Relaxed structures from a DFT study of Al(CH3)3 adsorbed on Ru(10-11)

They can include metastable forms and reference structures, such as a clean host or a free molecule. Learned potentials proposed many of the starting structures, and made any amorphous part.

A slab (AlC3H9Ru56), relaxed in rev-vdW-DF2 with the first 28 atoms held:
69
Lattice="9.7555 0 0 -4.8777 9.4871 0 0 0 25" pbc="T T F"
Ru 3.493 0 6
Ru 8.371 1.355 6
Ru 3.493 2.711 6
Ru -1.385 4.066 6
Ru 3.493 5.421 6
Ru -1.385 6.777 6
Ru 3.493 8.132 6
Ru 0.866 0 6.343
Ru 5.743 1.355 6.343
Ru 0.866 2.711 6.343
Ru 5.744 4.066 6.343
Ru 0.866 5.421 6.343
Ru 5.744 6.777 6.343
Ru 0.866 8.132 6.343
Ru 7.241 0 8.058
Ru 2.363 1.355 8.058
Ru 7.241 2.711 8.058
Ru 2.363 4.066 8.058
Ru -2.515 5.421 8.058
Ru 2.363 6.777 8.058
Ru -2.515 8.132 8.058
Ru 4.614 0 8.401
Ru -0.264 1.355 8.401
Ru 4.614 2.711 8.401
Ru -0.264 4.066 8.401
Ru 4.614 5.421 8.401
Ru -0.264 6.777 8.401
Ru 4.614 8.132 8.401
Ru 1.216 0.019 10.149
Ru 1.217 2.703 10.146
Ru 6.107 4.081 10.125
Ru 1.232 8.129 10.123
Ru 6.1 1.361 10.155
Ru 1.217 5.437 10.156
Ru 6.093 6.775 10.152
Ru 3.474 1.36 10.503
Ru -1.395 2.727 10.484
Ru 3.462 4.058 10.497
Ru -1.388 5.419 10.481
Ru 3.489 6.79 10.483
Ru -1.414 8.15 10.495
Ru 3.481 9.485 10.485
Ru 0.108 1.362 12.138
Ru 5.038 2.721 12.148
Ru 4.995 5.401 12.124
Ru 0.114 6.806 12.126
Ru 0.14 4.087 12.169
Ru 5.017 8.126 12.166
Ru 0.158 9.485 12.15
Ru 7.238 1.363 12.43
Ru 7.211 4.074 12.41
Ru 2.353 5.465 12.446
Ru -2.526 6.746 12.445
Ru 2.331 8.142 12.409
Ru 2.346 2.736 12.503
Ru -2.531 9.474 12.505
Al 3.998 1.36 14.041
C 1.399 4.151 14.007
C -3.482 8.062 14.006
H 1.933 3.234 14.434
H -2.954 8.98 14.436
H 0.383 4.132 14.463
H 1.925 5.044 14.464
H -2.955 7.171 14.466
H 5.256 8.077 14.46
C 4.017 1.36 16.013
H 4.554 0.476 16.392
H 2.999 1.346 16.433
H 4.53 2.257 16.392

A slab (AlC3H9Ru56), relaxed in rev-vdW-DF2 with the first 28 atoms held:
69
Lattice="9.7555 0 0 -4.8777 9.4871 0 0 0 25" pbc="T T F"
Ru 3.493 0 6
Ru 8.371 1.355 6
Ru 3.493 2.711 6
Ru -1.385 4.066 6
Ru 3.493 5.421 6
Ru -1.385 6.777 6
Ru 3.493 8.132 6
Ru 0.866 0 6.343
Ru 5.743 1.355 6.343
Ru 0.866 2.711 6.343
Ru 5.744 4.066 6.343
Ru 0.866 5.421 6.343
Ru 5.744 6.777 6.343
Ru 0.866 8.132 6.343
Ru 7.241 0 8.058
Ru 2.363 1.355 8.058
Ru 7.241 2.711 8.058
Ru 2.363 4.066 8.058
Ru -2.515 5.421 8.058
Ru 2.363 6.777 8.058
Ru -2.515 8.132 8.058
Ru 4.614 0 8.401
Ru -0.264 1.355 8.401
Ru 4.614 2.711 8.401
Ru -0.264 4.066 8.401
Ru 4.614 5.421 8.401
Ru -0.264 6.777 8.401
Ru 4.614 8.132 8.401
Ru 1.229 0.015 10.125
Ru 6.11 4.063 10.123
Ru 1.216 5.44 10.149
Ru 1.217 8.124 10.146
Ru 6.095 1.371 10.156
Ru 1.215 2.709 10.152
Ru 6.1 6.782 10.155
Ru 3.489 1.353 10.481
Ru -1.388 2.724 10.483
Ru 3.464 4.084 10.495
Ru -1.397 5.419 10.485
Ru 3.474 6.782 10.503
Ru -1.395 8.148 10.485
Ru 3.462 9.479 10.497
Ru 0.117 1.335 12.124
Ru 4.991 2.74 12.126
Ru 0.108 6.783 12.139
Ru 5.038 8.142 12.148
Ru 5.017 0.021 12.169
Ru 0.139 4.06 12.166
Ru 5.036 5.419 12.15
Ru 2.333 0.008 12.41
Ru 7.231 1.399 12.445
Ru 2.351 2.68 12.445
Ru 7.209 4.076 12.41
Ru -2.518 6.784 12.43
Ru 2.347 5.408 12.505
Ru 2.345 8.157 12.503
C 6.277 0.085 14.007
C 1.396 3.996 14.007
Al 3.998 6.781 14.04
H 1.923 4.914 14.436
H 1.932 8.655 14.435
H 5.26 0.066 14.462
H 6.802 0.978 14.465
H 1.922 3.105 14.466
H 0.377 4.011 14.458
C 4.013 6.777 16.013
H 4.545 5.889 16.391
H 2.995 6.767 16.431
H 4.531 7.67 16.395

A slab (AlC3H9Ru56), relaxed in rev-vdW-DF2 with the first 28 atoms held:
69
Lattice="9.7555 0 0 -4.8777 9.4871 0 0 0 25" pbc="T T F"
Ru 3.493 0 6
Ru 8.371 1.355 6
Ru 3.493 2.711 6
Ru -1.385 4.066 6
Ru 3.493 5.421 6
Ru -1.385 6.777 6
Ru 3.493 8.132 6
Ru 0.866 0 6.343
Ru 5.743 1.355 6.343
Ru 0.866 2.711 6.343
Ru 5.744 4.066 6.343
Ru 0.866 5.421 6.343
Ru 5.744 6.777 6.343
Ru 0.866 8.132 6.343
Ru 7.241 0 8.058
Ru 2.363 1.355 8.058
Ru 7.241 2.711 8.058
Ru 2.363 4.066 8.058
Ru -2.515 5.421 8.058
Ru 2.363 6.777 8.058
Ru -2.515 8.132 8.058
Ru 4.614 0 8.401
Ru -0.264 1.355 8.401
Ru 4.614 2.711 8.401
Ru -0.264 4.066 8.401
Ru 4.614 5.421 8.401
Ru -0.264 6.777 8.401
Ru 4.614 8.132 8.401
Ru 1.224 2.715 10.149
Ru 6.104 4.077 10.147
Ru 6.097 6.782 10.134
Ru 1.226 0.009 10.154
Ru 6.105 1.359 10.151
Ru 1.231 5.433 10.154
Ru 1.231 8.138 10.154
Ru 8.37 0.014 10.474
Ru 3.474 1.347 10.495
Ru 8.354 2.723 10.486
Ru 3.479 4.064 10.486
Ru -1.401 5.436 10.49
Ru 3.492 6.773 10.475
Ru -1.423 8.13 10.53
Ru 5.037 0.002 12.142
Ru 0.134 1.373 12.142
Ru 5.02 2.71 12.142
Ru 0.143 4.077 12.142
Ru 5.022 5.423 12.139
Ru 0.156 6.777 12.144
Ru 5.015 8.139 12.116
Ru 7.235 1.354 12.427
Ru 2.348 2.748 12.417
Ru 7.231 4.046 12.422
Ru 2.365 5.436 12.429
Ru 2.359 8.14 12.423
Ru 2.396 0.06 12.544
Ru -2.48 6.734 12.547
Al -3.594 8.116 14.412
H 3.483 0.863 14.555
C -2.069 6.443 14.719
C 2.585 0.284 14.826
H -2.193 5.353 14.82
H -1.004 6.697 14.836
H 1.876 0.967 15.317
H -2.564 6.817 15.647
H -1.901 9.057 15.579
H 4.164 8.857 15.828
H 4.37 7.098 15.946
C 4.913 8.056 15.933
H 5.413 8.184 16.907

A slab (AlC3H9Ru56), relaxed in rev-vdW-DF2 with the first 28 atoms held:
69
Lattice="9.7555 0 0 -4.8777 9.4871 0 0 0 25" pbc="T T F"
Ru 3.493 0 6
Ru 8.371 1.355 6
Ru 3.493 2.711 6
Ru -1.385 4.066 6
Ru 3.493 5.421 6
Ru -1.385 6.777 6
Ru 3.493 8.132 6
Ru 0.866 0 6.343
Ru 5.743 1.355 6.343
Ru 0.866 2.711 6.343
Ru 5.744 4.066 6.343
Ru 0.866 5.421 6.343
Ru 5.744 6.777 6.343
Ru 0.866 8.132 6.343
Ru 7.241 0 8.058
Ru 2.363 1.355 8.058
Ru 7.241 2.711 8.058
Ru 2.363 4.066 8.058
Ru -2.515 5.421 8.058
Ru 2.363 6.777 8.058
Ru -2.515 8.132 8.058
Ru 4.614 0 8.401
Ru -0.264 1.355 8.401
Ru 4.614 2.711 8.401
Ru -0.264 4.066 8.401
Ru 4.614 5.421 8.401
Ru -0.264 6.777 8.401
Ru 4.614 8.132 8.401
Ru 1.224 5.425 10.147
Ru 6.103 6.787 10.146
Ru 1.225 0.006 10.15
Ru 6.109 1.363 10.152
Ru 1.226 2.72 10.151
Ru 6.106 4.069 10.15
Ru 1.229 8.144 10.152
Ru 3.456 1.361 10.526
Ru -1.384 2.724 10.475
Ru 3.475 4.06 10.493
Ru -1.401 5.434 10.483
Ru 3.476 6.776 10.484
Ru -1.402 8.148 10.492
Ru 3.491 9.486 10.477
Ru 5.034 0.006 12.144
Ru 0.141 1.361 12.124
Ru 5.036 2.714 12.142
Ru 0.134 4.084 12.139
Ru 5.018 5.419 12.141
Ru 0.139 6.79 12.143
Ru 5.011 8.127 12.138
Ru 7.237 1.364 12.423
Ru 7.236 4.066 12.427
Ru 2.347 5.459 12.415
Ru -2.53 6.754 12.417
Ru 2.359 8.148 12.429
Ru 2.394 2.772 12.545
Ru -2.481 9.438 12.545
Al 1.307 1.362 14.428
H 3.548 3.6 14.591
H -1.364 8.572 14.572
C 2.587 3.098 14.788
C -2.293 9.121 14.793
H 1.88 3.836 15.194
H -3.018 8.416 15.225
H 2.908 0.331 15.594
H 2.853 2.399 15.61
H 9.174 0.481 15.921
H -0.575 2.256 15.922
C 0.073 1.366 15.957
H 0.601 1.363 16.924

A slab (AlC3H9Ru56), relaxed in rev-vdW-DF2 with the first 28 atoms held:
69
Lattice="9.7555 0 0 -4.8777 9.4871 0 0 0 25" pbc="T T F"
Ru 3.493 0 6
Ru 8.371 1.355 6
Ru 3.493 2.711 6
Ru -1.385 4.066 6
Ru 3.493 5.421 6
Ru -1.385 6.777 6
Ru 3.493 8.132 6
Ru 0.866 0 6.343
Ru 5.743 1.355 6.343
Ru 0.866 2.711 6.343
Ru 5.744 4.066 6.343
Ru 0.866 5.421 6.343
Ru 5.744 6.777 6.343
Ru 0.866 8.132 6.343
Ru 7.241 0 8.058
Ru 2.363 1.355 8.058
Ru 7.241 2.711 8.058
Ru 2.363 4.066 8.058
Ru -2.515 5.421 8.058
Ru 2.363 6.777 8.058
Ru -2.515 8.132 8.058
Ru 4.614 0 8.401
Ru -0.264 1.355 8.401
Ru 4.614 2.711 8.401
Ru -0.264 4.066 8.401
Ru 4.614 5.421 8.401
Ru -0.264 6.777 8.401
Ru 4.614 8.132 8.401
Ru 6.101 1.367 10.147
Ru 6.1 4.07 10.144
Ru 1.213 5.435 10.15
Ru 6.1 6.771 10.136
Ru 1.227 8.143 10.148
Ru 1.222 0.015 10.176
Ru 1.222 2.716 10.153
Ru 8.382 0.037 10.488
Ru 3.461 1.353 10.5
Ru -1.387 2.723 10.501
Ru 3.469 4.075 10.484
Ru -1.39 5.425 10.499
Ru 3.468 6.768 10.465
Ru -1.409 8.141 10.494
Ru 5.033 0.009 12.131
Ru 5.003 2.712 12.14
Ru 5.009 5.415 12.14
Ru 0.124 6.79 12.148
Ru 4.975 8.108 12.101
Ru 0.131 1.369 12.232
Ru 0.134 4.087 12.182
Ru 7.201 1.366 12.426
Ru 7.196 4.064 12.419
Ru 2.37 5.487 12.414
Ru -2.544 6.747 12.425
Ru 2.334 8.141 12.423
Ru 2.379 2.743 12.452
Ru -2.437 9.469 12.521
C 0.695 2.857 13.972
H 0.151 3.808 14.263
Al -4.207 8.938 14.318
H 0.082 2.039 14.425
H 3.71 0.146 14.519
H 1.666 2.888 14.537
C -2.204 9.431 14.842
H 2.387 0.787 15.493
H -2.134 8.511 15.451
H 3.528 8.792 15.894
C 4.61 8.921 16.044
H -0.105 0.365 16.61
H 4.966 8.087 16.671
